Relaxed structures from a DFT study of C on Si's site in NiSi2 (Fm-3m)

They can include metastable forms and reference structures, such as a clean host or a free molecule. Learned potentials proposed many of the starting structures, and made any amorphous part.

A periodic cell (CNi32Si63), relaxed in PBEsol:
96
Lattice="0 0 10.7796 10.7796 0 0 0 10.7796 0" pbc="T T T"
Ni 5.406 0.015 0.01
Ni 8.07 2.678 0.014
Si 1.349 1.347 1.344
Si 4.087 1.349 1.344
C 6.729 1.346 1.347
Si 9.399 1.345 1.343
Si 1.349 4.039 1.344
Si 4.055 4.03 1.341
Si 6.737 4.003 1.346
Si 9.419 4.027 1.348
Si 1.348 6.737 1.343
Si 4.046 6.737 1.344
Si 6.739 6.736 1.344
Si 9.432 6.737 1.344
Si 1.35 9.434 1.343
Si 4.058 9.445 1.346
Si 9.419 9.446 1.34
Si 6.739 9.471 1.343
Ni 2.695 0.001 2.689
Ni 8.07 0.014 2.676
Ni 0.006 2.694 2.692
Ni 5.401 2.685 2.682
Ni 2.699 5.387 2.69
Ni 8.086 5.394 2.692
Ni 5.392 8.081 2.691
Ni 10.776 8.091 2.689
Si 1.35 1.347 4.036
Si 4.056 1.345 4.027
Si 6.737 1.348 3.998
Si 9.419 1.351 4.025
Si 1.353 4.04 4.037
Si 4.057 4.029 4.026
Si 6.742 4.03 4.027
Si 9.432 4.04 4.037
Si 1.348 6.738 4.036
Si 4.046 6.734 4.036
Si 6.739 6.738 4.037
Si 9.432 6.742 4.037
Si 1.346 9.434 4.036
Si 4.046 9.434 4.036
Si 6.736 9.445 4.025
Si 9.418 9.448 4.023
Ni 5.392 0 5.39
Ni 10.777 0.001 5.38
Ni 2.699 2.693 5.383
Ni 8.086 2.694 5.39
Ni 0 5.388 5.385
Ni 5.393 5.386 5.382
Ni 2.697 8.085 5.385
Ni 8.085 8.089 5.383
Si 1.347 1.348 6.734
Si 4.046 1.347 6.734
Si 6.738 1.347 6.733
Si 9.432 1.347 6.733
Si 1.347 4.039 6.735
Si 4.045 4.041 6.73
Si 6.738 4.04 6.734
Si 9.431 4.04 6.738
Si 1.349 6.737 6.733
Si 4.046 6.738 6.734
Si 6.738 6.738 6.735
Si 9.43 6.736 6.734
Si 1.349 9.434 6.733
Si 4.045 9.434 6.737
Si 6.738 9.434 6.734
Si 9.432 9.434 6.73
Ni 2.7 0.001 8.084
Ni 8.085 0.001 8.077
Ni 5.391 2.695 8.077
Ni 10.774 2.693 8.087
Ni 2.697 5.388 8.082
Ni 8.083 5.385 8.086
Ni 0 8.085 8.082
Ni 5.391 8.09 8.086
Si 1.349 1.347 9.43
Si 4.057 1.349 9.441
Si 9.419 1.343 9.444
Si 1.345 4.039 9.431
Si 4.045 4.04 9.43
Si 6.736 4.027 9.443
Si 9.416 4.026 9.446
Si 1.349 6.736 9.431
Si 4.046 6.74 9.43
Si 6.737 6.737 9.431
Si 9.432 6.732 9.43
Si 1.353 9.432 9.43
Si 4.058 9.448 9.444
Si 6.742 9.445 9.441
Si 9.431 9.433 9.43
Si 6.739 1.348 9.466
Ni 2.693 2.693 10.777
Ni 5.392 5.392 10.777
Ni 10.776 5.383 10.778
Ni 2.702 8.087 10.777
Ni 8.085 8.079 10.776
Ni 0.007 10.778 10.775
